Relaxed point defects in NiS (P63/mmc)

Each is one defect in a periodic cell, named by the atoms that it adds and removes. Nearby atoms may have rearranged, and its site needn't be the most stable one. Unless it was free, the lattice is the bulk crystal's, which may come from another functional.

One interstitial He atom (HeNi24S24), relaxed in r2SCAN with the lattice free:
49
Lattice="-3.4703 -6.0428 5.396 -6.9925 0.0035 -5.3554 3.4719 -6.0354 -5.407" pbc="T T T"
Ni -3.537 -6.08 -8.067
S -1.741 -5.044 -6.778
S -3.483 -8.065 -6.72
S -5.244 -5.056 -6.711
Ni -5.22 -9.016 -5.363
Ni -3.471 -6.051 -5.382
Ni 0.002 -6.043 -5.397
Ni -5.231 -3.074 -5.374
Ni -1.742 -3.041 -5.387
Ni -6.977 -6.05 -5.35
He -5.22 -11.085 -4.013
S -7.098 -10.002 -4.012
S -3.342 -10.002 -4.031
S 1.739 -7.068 -4.049
S -5.22 -7.041 -4.018
S -1.719 -7.045 -4.045
S -6.97 -4.059 -3.995
S -3.471 -4.058 -4.035
S -0.008 -4.035 -4.05
S -5.221 -1.174 -4.014
Ni -5.22 -9.016 -2.676
Ni -1.694 -9.048 -2.676
Ni -6.97 -6.053 -2.652
Ni -3.464 -6.051 -2.684
Ni 0.009 -6.048 -2.699
Ni -5.211 -3.076 -2.655
Ni -1.731 -3.042 -2.689
Ni 1.72 -3.018 -2.685
Ni -3.422 -0.04 -2.676
Ni -8.7 -3.043 -2.641
S -1.723 -11.085 -1.344
S -6.958 -8.068 -1.318
S -3.47 -8.05 -1.336
S 0.022 -8.05 -1.346
S -5.198 -5.059 -1.321
S -8.7 -5.048 -1.252
S -1.724 -5.048 -1.338
S -3.452 -2.036 -1.331
S 0.002 -2.036 -1.341
Ni -1.753 -9.05 -0.008
Ni -6.905 -6.085 0.034
Ni -3.458 -6.05 0.02
Ni -5.17 -3.02 0.012
Ni -1.718 -3.044 0.016
Ni -0.026 -0.042 0.009
S -5.187 -7.072 1.368
S -1.729 -7.049 1.365
S -3.441 -4.039 1.375
Ni -3.45 -6.049 2.719

One interstitial N atom (NNi36S36, net moment 0.9 μB), relaxed in r2SCAN with the lattice free:
73
Lattice="-5.1858 -8.9774 0.005 -5.183 8.9758 -0.0017 0.0002 -23.9325 -10.9508" pbc="T T T"
Ni -5.183 -20.934 -10.942
Ni -6.909 -17.941 -10.941
Ni -3.462 -17.945 -10.94
N -5.163 -30.879 -10.491
S -5.186 -24.925 -9.601
S -6.978 -21.923 -9.597
S -3.39 -21.922 -9.596
S -8.666 -19.003 -9.595
S -1.699 -19.005 -9.585
S -5.183 -18.939 -9.595
S -6.871 -15.894 -9.592
S -3.498 -15.89 -9.584
S -5.185 -12.959 -8.906
Ni -5.184 -26.927 -8.238
Ni -6.919 -23.921 -8.238
Ni -3.449 -23.921 -8.24
Ni -5.184 -20.934 -8.243
Ni -6.911 -17.944 -8.242
Ni -3.458 -17.944 -8.241
Ni -5.176 -15.002 -8.075
Ni -6.951 -11.924 -8.076
Ni -3.408 -11.928 -8.085
S -5.187 -22.928 -6.878
S -6.88 -19.92 -6.851
S -3.486 -19.923 -6.853
S -5.185 -16.977 -6.854
S -8.639 -16.949 -6.878
S -1.731 -16.948 -6.878
S -6.963 -13.988 -6.753
S -3.414 -13.99 -6.747
S -5.191 -10.911 -6.746
Ni -5.188 -20.946 -5.493
Ni -6.924 -17.941 -5.493
Ni -3.446 -17.939 -5.491
Ni -1.718 -14.967 -5.487
Ni -5.19 -8.951 -5.489
Ni -3.469 -5.986 -5.488
Ni -5.181 -14.966 -5.419
Ni -6.918 -11.951 -5.424
Ni -3.459 -11.959 -5.437
S -5.186 -6.975 -4.153
S -5.184 -12.957 -4.078
S -6.93 -9.973 -4.117
S -3.445 -9.976 -4.126
S -8.654 -6.987 -4.117
S -1.717 -6.982 -4.124
S -6.916 -3.967 -4.13
S -3.455 -3.968 -4.128
S -5.184 -0.989 -4.128
Ni -8.665 -8.984 -2.772
Ni -5.184 -8.985 -2.809
Ni -1.709 -8.982 -2.778
Ni -6.926 -5.968 -2.812
Ni -3.445 -5.969 -2.814
Ni -5.186 -2.961 -2.783
Ni -8.638 -2.984 -2.723
Ni -1.732 -2.984 -2.72
Ni -5.185 2.996 -2.72
S -6.965 -8.004 -1.516
S -3.409 -8.006 -1.523
S -5.188 -4.92 -1.529
S -5.186 -10.968 -1.362
S -8.646 -4.977 -1.366
S -1.72 -4.974 -1.373
S -6.918 -1.992 -1.354
S -3.457 -1.991 -1.358
S -5.187 1.004 -1.36
Ni -5.195 -8.903 -0.166
Ni -6.859 -6.023 -0.178
Ni -3.52 -6.016 -0.192
Ni -5.184 -3.003 -0.019
Ni -6.926 0.016 -0.019
Ni -3.447 0.013 -0.022

One interstitial B atom (BNi36S36, net moment 1 μB), relaxed in r2SCAN with the lattice free:
73
Lattice="5.1817 8.9744 -0.0184 10.4046 -0.0253 0.0691 -0.0182 -23.9406 -10.7887" pbc="T T T"
Ni 1.667 -20.969 -10.695
Ni 6.871 -17.98 -10.739
S 5.08 -13.011 -9.572
S 1.67 -18.827 -9.538
S 3.407 -15.928 -9.486
S 8.69 -13.054 -9.495
S 5.096 -19 -9.376
S 8.599 -18.974 -9.422
S 6.866 -15.957 -9.415
S 10.326 -15.983 -9.401
S 12.076 -13.012 -9.422
Ni 7.941 -11.314 -8.352
Ni 3.397 -17.818 -8.169
Ni 10.354 -17.97 -8.069
Ni 5.124 -14.922 -8.133
Ni 8.61 -14.949 -8.057
Ni 10.422 -12.07 -8.068
Ni 13.822 -12.027 -8.106
Ni 12.054 -9.003 -8.063
Ni 12.078 -14.996 -8.047
B 6.731 -11.962 -6.908
S 6.82 -13.862 -6.765
S 5.108 -11.004 -6.848
S 6.888 -8.008 -6.751
S 3.418 -13.984 -6.744
S 10.381 -14.02 -6.669
S 12.094 -11.023 -6.7
S 10.326 -8.008 -6.731
S 13.807 -8.005 -6.699
S 8.547 -11.107 -6.354
Ni 3.463 -12.011 -5.387
Ni 5.186 -9.033 -5.39
Ni 6.915 -6.033 -5.374
Ni 10.339 -5.996 -5.388
Ni 5.216 -3.08 -5.366
Ni 8.602 -9.006 -5.345
Ni 12.09 -9.02 -5.345
Ni 3.503 -6.025 -5.341
Ni 12.337 -3.185 -4.962
S 1.706 -6.981 -4.087
S 5.157 -1.043 -4.062
S 8.637 -1.041 -4.069
S 5.194 -7.052 -4.027
S 8.649 -7.02 -4.014
S 6.946 -4.036 -4.023
S 10.378 -4.034 -4.005
S 12.068 -1.054 -3.974
S 3.571 -4.135 -3.859
Ni 8.665 -3.027 -2.671
Ni 10.367 -0.065 -2.659
Ni 13.828 -0.064 -2.658
Ni 6.899 -0.038 -2.74
Ni 10.393 -6.025 -2.646
Ni 1.706 -3.039 -2.574
Ni 5.221 -3.033 -2.645
Ni 8.645 2.909 -2.628
Ni 12.112 2.941 -2.646
S 6.913 -1.994 -1.352
S 8.598 0.925 -1.362
S 5.181 0.952 -1.391
S 3.435 -2.026 -1.324
S 10.38 -2.045 -1.273
S 12.109 0.956 -1.302
S 6.889 3.945 -1.317
S 10.407 3.923 -1.275
S 13.83 3.935 -1.287
Ni 3.432 -0.04 -0.026
Ni 6.887 -0.031 0.022
Ni 10.361 -0.023 0.024
Ni 5.172 2.939 -0.021
Ni 8.634 2.932 0.019
Ni 10.335 5.969 -0.011
Ni 13.811 5.974 -0.007

One interstitial Li atom (LiNi36S36, net moment 1 μB), relaxed in r2SCAN with the lattice free:
73
Lattice="-10.4453 0.0043 -0.0033 -5.2231 9.0449 -0.0611 -0.055 -24.1357 -10.6798" pbc="T T T"
Ni -15.684 -15.09 -10.725
S -12.183 -13.06 -9.476
S -8.719 -19.106 -9.394
S -5.241 -19.131 -9.434
S -1.746 -19.112 -9.379
S -10.453 -16.097 -9.401
S -6.987 -16.095 -9.392
S -3.49 -16.098 -9.399
S -8.716 -13.079 -9.429
S -5.24 -13.069 -9.412
Ni -6.977 -18.108 -8.064
Ni -3.498 -18.1 -8.057
Ni -12.199 -15.075 -8.081
Ni -8.716 -15.081 -8.07
Ni -13.929 -12.058 -8.106
Ni -10.463 -12.063 -8.111
Ni -6.976 -12.068 -8.091
Ni -10.461 -18.092 -8.032
Ni -5.227 -15.087 -8.023
S -3.439 -14.041 -6.803
S -12.204 -11.051 -6.757
S -8.75 -11.02 -6.762
S -10.457 -8.104 -6.843
S -13.949 -8.048 -6.751
S -10.507 -14.058 -6.744
S -6.984 -14.066 -6.746
S -5.231 -11.044 -6.73
S -6.981 -8.039 -6.734
Ni -7.056 -11.901 -5.462
Li -10.087 -6.235 -5.485
Ni -3.675 -6.034 -5.497
Ni -3.48 -12.059 -5.384
Ni -10.492 -12.033 -5.4
Ni -12.189 -9.048 -5.407
Ni -8.725 -9.023 -5.38
Ni -5.224 -9.047 -5.372
Ni -6.995 -6.027 -5.399
Ni -11.996 -5.135 -4.602
S -6.954 -4.018 -4.063
S -3.516 -3.999 -4.101
S -12.179 -1.002 -4.085
S -8.673 -1.02 -4.073
S -5.217 -1.012 -4.082
S -1.766 -7.187 -3.963
S -5.219 -7.038 -4.042
S -10.326 -3.915 -3.989
S -8.618 -7.081 -3.925
Ni -8.699 2.958 -2.752
Ni -10.377 -6.06 -2.729
Ni -12.128 -2.975 -2.715
Ni -8.631 -3.005 -2.652
Ni -5.196 -3.022 -2.702
Ni -6.927 -0.056 -2.671
Ni -13.884 -0.02 -2.716
Ni -10.406 -0.013 -2.726
Ni -12.138 3.003 -2.735
S -3.445 -2.024 -1.37
S -12.119 0.983 -1.354
S -8.69 0.979 -1.351
S -5.176 0.982 -1.374
S -13.872 4.015 -1.397
S -10.403 4.018 -1.412
S -6.927 4.013 -1.444
S -10.403 -1.985 -1.332
S -6.911 -2.025 -1.33
Ni -8.664 3.019 -0.057
Ni -5.183 3.013 -0.085
Ni -13.881 6.028 -0.05
Ni -10.398 6.024 -0.056
Ni -6.928 6.025 -0.076
Ni -6.918 -0.006 -0.009
Ni -3.438 -0.012 -0.024
Ni -12.136 3.017 -0.048

One interstitial Cu atom (CuNi36S36, net moment 0.1 μB), relaxed in r2SCAN with the lattice free:
73
Lattice="4.4385 9.116 0.8643 10.1178 -0.7133 -0.8646 -20.2252 12.6119 -7.491" pbc="T T T"
Ni -13.443 12.405 -7.823
Ni -8.544 15.34 -7.824
S -8.368 10.74 -7.462
S -11.695 11.22 -7
Cu -8.692 12.955 -6.96
S -6.755 14.07 -6.998
Ni -13.872 18.642 -7.021
S -15.182 11.451 -6.624
S -13.643 14.379 -6.553
S -5.494 17.071 -6.574
S -10.456 14.344 -6.526
S -8.798 17.193 -6.512
Ni -6.542 11.883 -6.181
S -12.113 17.531 -6.136
Ni -8.687 9.123 -5.898
Ni -3.828 11.928 -5.93
Ni -5.441 15.088 -5.569
Ni -10.498 12.318 -5.487
Ni -7.102 18.229 -5.308
Ni -12.036 15.458 -5.239
S -3.657 9.795 -5.122
Ni -9.111 15.474 -5.036
Ni -10.717 18.581 -4.771
S -6.969 10.174 -4.727
S -2.138 12.96 -4.698
Ni 0.003 5.607 -4.594
S -10.296 10.272 -4.644
S -5.399 13.072 -4.63
S -0.588 15.893 -4.62
Ni -1.911 8.592 -4.297
S -8.951 13.337 -4.209
S -4.066 16.134 -4.214
Ni -3.349 6.112 -4.061
Ni 1.495 8.933 -4.062
Ni -5.272 9.086 -3.782
S -7.383 16.485 -3.841
Ni -0.424 11.937 -3.697
S 1.709 4.54 -3.644
Ni -7.181 12.094 -3.452
Ni -2.328 14.923 -3.406
S 3.244 7.696 -3.278
S -1.597 4.9 -3.248
Ni -3.773 12.423 -3.184
S -5.104 5.144 -2.855
S 4.588 10.743 -2.859
S -0.258 7.954 -2.847
S -3.553 8.062 -2.797
S 1.295 10.857 -2.782
Ni 3.42 5.584 -2.453
S -2.029 11.218 -2.364
Ni 1.435 2.782 -2.191
Ni 6.305 5.58 -2.24
Ni -0.212 5.948 -1.88
Ni 4.674 8.717 -1.945
Ni -1.843 9.093 -1.578
Ni 3.023 11.888 -1.584
S 6.487 3.478 -1.419
Ni 1.027 9.11 -1.336
S 3.171 3.845 -1.011
S 8.011 6.598 -1.023
Ni -0.617 12.258 -1.018
S -0.125 3.936 -0.927
S 4.703 6.725 -0.945
S 9.571 9.535 -0.925
Ni 8.222 2.268 -0.607
S 6.06 9.748 -0.566
S 1.197 6.99 -0.524
Ni 4.894 2.81 -0.063
S 2.735 10.133 -0.124
Ni 9.718 5.59 -0.017
Ni 2.962 5.78 0.288
Ni 7.831 8.541 0.262
Ni 4.414 8.948 0.728

One interstitial C atom (CNi36S36), relaxed in r2SCAN with the lattice free:
73
Lattice="5.1148 8.9947 0.0168 10.3972 -0.1108 -0.0324 -20.9318 12.322 -10.7631" pbc="T T T"
Ni -12.237 15.234 -10.766
Ni -15.72 15.265 -10.752
S -12.246 11.181 -9.465
S -8.746 11.185 -9.485
S -10.496 14.174 -9.523
S -7.049 14.153 -9.465
S -12.308 17.383 -9.541
S -15.683 11.272 -9.445
S -13.994 14.268 -9.365
S -8.88 17.18 -9.398
S -5.386 17.18 -9.437
Ni -10.458 12.142 -8.159
Ni -2.16 15.513 -8.238
Ni -8.803 9.229 -8.118
Ni -13.956 12.23 -8.086
Ni -7.001 12.154 -8.105
Ni -8.814 15.098 -8.108
Ni -5.386 15.168 -8.08
Ni -7.143 18.162 -8.073
Ni -10.617 18.298 -8.147
S -3.607 10.061 -6.755
S -1.64 12.853 -6.75
S -7.008 10.132 -6.745
S -10.508 10.185 -6.733
S -8.739 13.112 -6.724
S -5.275 13.149 -6.735
C -1.542 14.566 -6.744
S -0.169 15.657 -6.744
S -7.142 16.146 -6.721
S -3.723 16.296 -6.725
Ni -1.854 9.05 -5.41
Ni 1.604 9.116 -5.396
Ni -6.996 12.145 -5.363
Ni -3.552 12.108 -5.369
Ni 1.586 14.978 -5.361
Ni -5.38 15.159 -5.379
Ni -5.33 9.185 -5.314
Ni -0.056 12.023 -5.314
Ni -7.254 6.496 -5.243
S 1.7 5.031 -4.119
S -3.59 8.054 -4.086
S -0.083 8.062 -4.066
S -5.216 5.048 -3.954
S -1.759 5.03 -4.039
S 5.125 11.033 -4.045
S -1.828 11.058 -4.014
S 1.663 11.063 -4.009
S 3.378 8.148 -3.944
Ni -1.728 3.044 -2.68
Ni 1.745 3.003 -2.706
Ni 5.207 2.971 -2.68
Ni -3.504 6.049 -2.684
Ni -0.024 6.03 -2.734
Ni 3.449 5.981 -2.707
Ni 5.156 9.001 -2.661
Ni -1.808 9.064 -2.709
Ni 1.646 9.066 -2.665
S 0.013 4.023 -1.368
S 1.698 7.016 -1.36
S 5.15 6.978 -1.351
S 8.63 6.968 -1.421
S 6.897 9.966 -1.378
S 6.942 3.935 -1.33
S 3.453 3.983 -1.348
S 10.337 9.942 -1.347
S 3.404 10.044 -1.296
Ni 10.389 5.929 -0.083
Ni 1.738 2.969 -0.008
Ni 3.415 5.985 0.005
Ni 6.88 5.982 -0.039
Ni 8.62 8.949 -0.024
Ni 12.085 8.919 -0.017
Ni 5.158 8.993 -0.008

One interstitial H atom (HNi36S36, net moment 1 μB), relaxed in r2SCAN with the lattice free:
73
Lattice="5.1948 9.0581 0.0598 10.382 -0.0042 -0.0273 20.7406 12.0753 -10.76" pbc="T T T"
S 19.007 11.065 -9.434
S 22.483 11.063 -9.443
S 25.936 11.072 -9.443
S 20.746 14.081 -9.409
S 24.2 14.074 -9.418
S 27.675 14.072 -9.428
S 22.474 17.094 -9.412
S 25.939 17.071 -9.444
S 29.403 17.092 -9.43
Ni 20.749 12.047 -8.088
Ni 17.303 12.073 -8.051
Ni 24.195 12.07 -8.069
Ni 22.472 15.074 -8.063
Ni 25.941 15.069 -8.076
Ni 29.411 15.071 -8.081
Ni 24.199 18.078 -8.073
Ni 27.686 18.077 -8.082
Ni 31.134 18.111 -8.071
S 20.752 9.943 -6.868
S 24.205 10.057 -6.757
S 17.299 10.06 -6.739
S 19.061 13.066 -6.668
S 22.445 13.065 -6.677
S 25.944 13.075 -6.724
S 20.754 16.136 -6.729
S 24.214 16.079 -6.725
S 27.677 16.078 -6.734
Ni 20.756 11.799 -5.488
Ni 13.82 6.093 -5.428
Ni 17.305 6.091 -5.437
Ni 19.034 9.036 -5.422
Ni 22.476 9.035 -5.431
Ni 15.564 9.08 -5.391
Ni 17.309 12.079 -5.362
Ni 24.204 12.076 -5.38
Ni 25.949 15.083 -5.374
H 20.759 13.031 -4.473
S 8.633 5.044 -4.054
S 12.117 5.042 -4.063
S 17.317 8.078 -4.051
S 15.566 5.372 -4.005
S 10.376 8.043 -4.046
S 13.818 8.079 -4.042
S 12.084 11.049 -4.029
S 19.053 11.046 -4.047
S 15.568 11.082 -4.025
Ni 10.379 6.042 -2.703
Ni 13.801 6.085 -2.666
Ni 12.099 9.062 -2.679
Ni 15.571 9.081 -2.689
Ni 19.043 9.06 -2.697
Ni 13.838 12.088 -2.669
Ni 17.307 12.086 -2.678
Ni 6.957 6.087 -2.648
Ni 10.382 12.005 -2.624
S 6.912 4.022 -1.379
S 10.382 4.027 -1.375
S 13.852 4.019 -1.397
S 8.667 7.054 -1.326
S 12.099 7.052 -1.335
S 15.574 7.093 -1.313
S 10.384 10.052 -1.309
S 13.842 10.073 -1.331
S 17.309 10.071 -1.34
Ni 5.194 3.014 -0.008
Ni 8.653 3.014 -0.026
Ni 12.116 3.012 -0.035
Ni 6.928 6.038 0.01
Ni 10.386 6.033 0.001
Ni 13.844 6.035 -0.008
Ni 8.653 9.057 0.038
Ni 12.122 9.056 0.029
Ni 15.578 9.061 0.025
